Relaxed structures from a DFT study of benzotriazole adsorbed on bare W(110)

They can include metastable forms and reference structures, such as a clean host or a free molecule. Learned potentials proposed many of the starting structures, and made any amorphous part.

A slab (C6H5N3W64), relaxed in r2SCAN+rVV10 with the first 32 atoms held:
78
Lattice="10.9511 0 0 -3.6504 10.3248 0 0 0 28" pbc="T T F"
W 0.913 1.291 5
W 3.65 1.291 5
W 6.388 1.291 5
W 9.126 1.291 5
W 0 3.872 5
W 2.738 3.872 5
W 5.476 3.872 5
W 8.213 3.872 5
W -0.913 6.453 5
W 1.825 6.453 5
W 4.563 6.453 5
W 7.301 6.453 5
W -1.825 9.034 5
W 0.913 9.034 5
W 3.65 9.034 5
W 6.388 9.034 5
W 0 0 7.235
W 2.738 0 7.235
W 5.476 0 7.235
W 8.213 0 7.235
W -0.913 2.581 7.235
W 1.825 2.581 7.235
W 4.563 2.581 7.235
W 7.301 2.581 7.235
W -1.825 5.162 7.235
W 0.913 5.162 7.235
W 3.65 5.162 7.235
W 6.388 5.162 7.235
W -2.738 7.744 7.235
W 0 7.744 7.235
W 2.738 7.744 7.235
W 5.476 7.744 7.235
W 0.895 1.267 9.455
W 3.64 1.289 9.483
W 6.378 1.297 9.473
W 9.126 1.292 9.476
W 2.726 3.845 9.484
W 0.013 3.857 9.495
W 5.471 3.879 9.489
W 8.204 3.879 9.485
W -0.901 6.439 9.473
W 1.827 6.444 9.481
W 4.592 6.468 9.457
W 7.306 6.47 9.48
W -1.821 9.026 9.48
W 0.912 9.034 9.46
W 3.667 9.038 9.476
W 6.394 9.038 9.468
W 8.215 0.008 11.631
W -0.897 2.581 11.643
W 7.304 2.562 11.641
W -1.795 5.151 11.638
W 3.672 5.216 11.599
W -2.716 7.734 11.625
W 0.027 7.716 11.644
W 2.691 7.796 11.623
W -0.914 10.303 11.63
W 1.816 10.312 11.636
W 7.297 10.314 11.617
W 1.819 2.522 11.716
W 4.608 2.533 11.708
W 0.91 5.192 11.727
W 6.445 5.138 11.783
W 5.497 7.732 11.754
N 2.305 4.696 13.349
N 2.532 3.311 13.603
C 3.657 6.818 13.55
N 4.051 3.171 13.743
C 4.554 4.523 13.75
C 3.443 5.404 13.776
H 2.796 7.472 13.82
C 5.927 4.971 13.948
C 6.088 6.422 13.94
C 4.986 7.355 13.889
H 7.016 6.787 14.362
H 5.036 8.245 14.504
H 4.219 2.634 14.591
H 6.607 4.387 14.557

A slab (C6H5N3W64), relaxed in r2SCAN+rVV10 with the first 32 atoms held:
78
Lattice="10.9511 0 0 -3.6504 10.3248 0 0 0 28" pbc="T T F"
W 0.913 1.291 5
W 3.65 1.291 5
W 6.388 1.291 5
W 9.126 1.291 5
W 0 3.872 5
W 2.738 3.872 5
W 5.476 3.872 5
W 8.213 3.872 5
W -0.913 6.453 5
W 1.825 6.453 5
W 4.563 6.453 5
W 7.301 6.453 5
W -1.825 9.034 5
W 0.913 9.034 5
W 3.65 9.034 5
W 6.388 9.034 5
W 0 0 7.235
W 2.738 0 7.235
W 5.476 0 7.235
W 8.213 0 7.235
W -0.913 2.581 7.235
W 1.825 2.581 7.235
W 4.563 2.581 7.235
W 7.301 2.581 7.235
W -1.825 5.162 7.235
W 0.913 5.162 7.235
W 3.65 5.162 7.235
W 6.388 5.162 7.235
W -2.738 7.744 7.235
W 0 7.744 7.235
W 2.738 7.744 7.235
W 5.476 7.744 7.235
W 0.911 1.29 9.476
W 3.648 1.284 9.468
W 6.374 1.28 9.48
W 9.116 1.297 9.486
W 5.471 3.84 9.457
W -0.01 3.879 9.473
W 2.739 3.855 9.476
W 8.206 3.873 9.489
W -0.915 6.463 9.483
W 1.825 6.454 9.46
W 4.572 6.454 9.481
W 7.322 6.473 9.484
W 0.922 9.033 9.48
W 3.667 9.028 9.473
W 6.406 9.027 9.495
W -1.809 9.058 9.455
W 2.746 0.007 11.617
W -0.893 2.584 11.641
W 1.818 2.577 11.631
W 6.345 5.124 11.598
W 0.921 5.175 11.636
W 3.585 5.188 11.623
W 2.772 7.726 11.644
W 0.02 7.752 11.63
W -3.645 10.31 11.643
W 1.84 10.308 11.626
W 4.583 10.299 11.638
W -1.766 5.135 11.707
W 5.446 7.736 11.727
W -2.684 7.769 11.716
W 7.342 2.536 11.783
W 4.58 2.565 11.754
N 6.378 6.585 13.349
C 4.826 4.604 13.55
N 7.76 6.831 13.601
N 8.396 5.444 13.743
C 7.289 4.521 13.751
H 3.922 5.199 13.818
C 6.089 5.276 13.775
C 6.007 2.443 13.939
C 7.323 3.078 13.948
C 4.761 3.172 13.89
H 5.971 1.447 14.362
H 3.937 2.829 14.502
H 8.097 2.631 14.56
H 8.958 5.466 14.592

A slab (C6H5N3W64), relaxed in r2SCAN+rVV10 with the first 32 atoms held:
78
Lattice="10.9511 0 0 -3.6504 10.3248 0 0 0 28" pbc="T T F"
W 0.913 1.291 5
W 3.65 1.291 5
W 6.388 1.291 5
W 9.126 1.291 5
W 0 3.872 5
W 2.738 3.872 5
W 5.476 3.872 5
W 8.213 3.872 5
W -0.913 6.453 5
W 1.825 6.453 5
W 4.563 6.453 5
W 7.301 6.453 5
W -1.825 9.034 5
W 0.913 9.034 5
W 3.65 9.034 5
W 6.388 9.034 5
W 0 0 7.235
W 2.738 0 7.235
W 5.476 0 7.235
W 8.213 0 7.235
W -0.913 2.581 7.235
W 1.825 2.581 7.235
W 4.563 2.581 7.235
W 7.301 2.581 7.235
W -1.825 5.162 7.235
W 0.913 5.162 7.235
W 3.65 5.162 7.235
W 6.388 5.162 7.235
W -2.738 7.744 7.235
W 0 7.744 7.235
W 2.738 7.744 7.235
W 5.476 7.744 7.235
W 0.914 1.274 9.476
W 3.647 1.258 9.458
W 6.381 1.292 9.489
W 9.116 1.298 9.473
W 0.001 3.873 9.46
W 2.748 3.873 9.482
W 5.497 3.892 9.484
W 8.212 3.882 9.483
W 1.842 6.447 9.473
W 4.581 6.445 9.495
W -0.903 6.451 9.48
W 7.317 6.477 9.455
W -1.827 9.027 9.468
W 0.899 9.023 9.48
W 3.641 9.041 9.485
W 6.387 9.034 9.476
W 8.233 0.003 11.641
W 4.52 2.542 11.6
W -0.903 2.594 11.636
W 1.761 2.607 11.623
W 0.948 5.145 11.645
W -1.805 5.171 11.63
W 0.016 7.726 11.625
W 2.759 7.718 11.637
W 5.481 7.728 11.643
W -2.728 7.751 11.617
W 7.294 10.321 11.631
W 7.362 2.555 11.707
W 3.622 5.155 11.727
W 6.443 5.188 11.716
W -0.894 10.308 11.755
W 1.867 10.279 11.783
N 4.555 4.006 13.349
C 3.006 2.024 13.55
N 5.938 4.253 13.602
N 6.575 2.867 13.742
C 5.469 1.942 13.751
H 2.102 2.618 13.819
C 4.268 2.697 13.777
C 5.504 0.499 13.948
C 2.942 0.591 13.889
C 0.539 10.188 13.939
H 0.504 9.191 14.36
H 2.121 0.249 14.507
H 6.28 0.053 14.557
H 7.14 2.889 14.589

A slab (C6H5N3W64), relaxed in rev-vdW-DF2 with the first 32 atoms held:
78
Lattice="10.9873 0 0 -3.6624 10.3589 0 0 0 28.0924" pbc="T T F"
W 0.916 1.295 5.016
W 3.662 1.295 5.016
W 6.409 1.295 5.016
W 9.156 1.295 5.016
W 0 3.885 5.016
W 2.747 3.885 5.016
W 5.494 3.885 5.016
W 8.24 3.885 5.016
W -0.916 6.474 5.016
W 1.831 6.474 5.016
W 4.578 6.474 5.016
W 7.325 6.474 5.016
W -1.831 9.064 5.016
W 0.916 9.064 5.016
W 3.662 9.064 5.016
W 6.409 9.064 5.016
W 0 0 7.259
W 2.747 0 7.259
W 5.494 0 7.259
W 8.24 0 7.259
W -0.916 2.59 7.259
W 1.831 2.59 7.259
W 4.578 2.59 7.259
W 7.325 2.59 7.259
W -1.831 5.179 7.259
W 0.916 5.179 7.259
W 3.662 5.179 7.259
W 6.409 5.179 7.259
W -2.747 7.77 7.259
W 0 7.77 7.259
W 2.747 7.77 7.259
W 5.494 7.77 7.259
W 0.897 1.269 9.481
W 3.653 1.294 9.511
W 6.397 1.302 9.502
W 9.155 1.298 9.505
W 0.012 3.87 9.523
W 2.734 3.858 9.51
W 5.489 3.893 9.518
W 8.229 3.893 9.515
W -0.904 6.46 9.502
W 1.833 6.463 9.509
W 4.608 6.49 9.482
W 7.33 6.49 9.505
W -1.826 9.055 9.507
W 0.916 9.064 9.49
W 3.678 9.069 9.503
W 6.414 9.068 9.496
W 3.686 5.23 11.625
W 8.242 0.01 11.662
W 1.826 2.529 11.743
W 4.626 2.54 11.741
W -0.902 2.59 11.677
W 7.327 2.569 11.676
W -1.806 5.171 11.674
W 0.028 7.743 11.679
W -2.722 7.764 11.658
W 2.703 7.821 11.654
W -0.918 10.336 11.665
W 1.821 10.347 11.674
W 7.321 10.35 11.652
W 0.907 5.212 11.758
W 6.463 5.157 11.812
W 5.517 7.753 11.776
N 2.297 4.718 13.387
N 2.519 3.329 13.64
C 3.649 6.851 13.61
N 4.053 3.187 13.78
C 4.554 4.545 13.794
C 3.439 5.429 13.815
C 4.986 7.383 13.933
H 2.783 7.507 13.887
C 5.93 4.996 13.989
C 6.088 6.45 13.99
H 7.027 6.821 14.406
H 5.047 8.299 14.525
H 4.218 2.64 14.635
H 6.617 4.407 14.6

A slab (C6H5N3W64), relaxed in vdW-DF2 with the first 32 atoms held:
78
Lattice="11.2424 0 0 -3.7475 10.5994 0 0 0 28.7448" pbc="T T F"
W 0.937 1.325 5.133
W 3.747 1.325 5.133
W 6.558 1.325 5.133
W 9.369 1.325 5.133
W 0 3.975 5.133
W 2.811 3.975 5.133
W 5.622 3.975 5.133
W 8.431 3.975 5.133
W -0.937 6.625 5.133
W 1.873 6.625 5.133
W 4.684 6.625 5.133
W 7.495 6.625 5.133
W -1.874 9.274 5.133
W 0.937 9.274 5.133
W 3.747 9.274 5.133
W 6.558 9.274 5.133
W 0 0 7.428
W 2.811 0 7.428
W 5.622 0 7.428
W 8.431 0 7.428
W -0.937 2.65 7.428
W 1.873 2.65 7.428
W 4.684 2.65 7.428
W 7.495 2.65 7.428
W -1.874 5.299 7.428
W 0.937 5.299 7.428
W 3.747 5.299 7.428
W 6.558 5.299 7.428
W -2.811 7.95 7.428
W 0 7.95 7.428
W 2.811 7.95 7.428
W 5.622 7.95 7.428
W 0.918 1.297 9.7
W 3.737 1.324 9.737
W 6.543 1.333 9.722
W 9.369 1.329 9.727
W 2.798 3.946 9.742
W 5.619 3.979 9.743
W 8.419 3.986 9.737
W -0.925 6.609 9.725
W 1.871 6.616 9.734
W 4.716 6.641 9.711
W 7.498 6.639 9.734
W -1.868 9.266 9.728
W 0.94 9.272 9.714
W 3.762 9.281 9.728
W 6.56 9.279 9.723
W 0.013 3.96 9.752
W 8.438 0.014 11.932
W -0.925 2.648 11.948
W 7.487 2.634 11.944
W -1.856 5.296 11.95
W 3.769 5.344 11.86
W -2.784 7.95 11.93
W 2.784 8.005 11.943
W -0.944 10.581 11.939
W 1.868 10.586 11.944
W 7.495 10.594 11.928
W 1.857 2.57 12.035
W 4.744 2.585 12.027
W 0.91 5.35 12.037
W 0.037 7.925 11.95
W 5.654 7.951 12.046
W 6.609 5.269 12.084
N 2.331 4.865 13.722
N 2.521 3.459 13.964
N 4.148 3.304 14.101
C 3.491 5.562 14.14
C 3.676 7.007 14.058
C 4.604 4.684 14.172
C 5.98 5.154 14.368
C 5.033 7.505 14.366
H 2.839 7.619 14.409
C 6.115 6.592 14.506
H 5.122 8.48 14.825
H 6.68 4.529 14.908
H 7.054 6.967 14.887
H 4.277 2.763 14.957
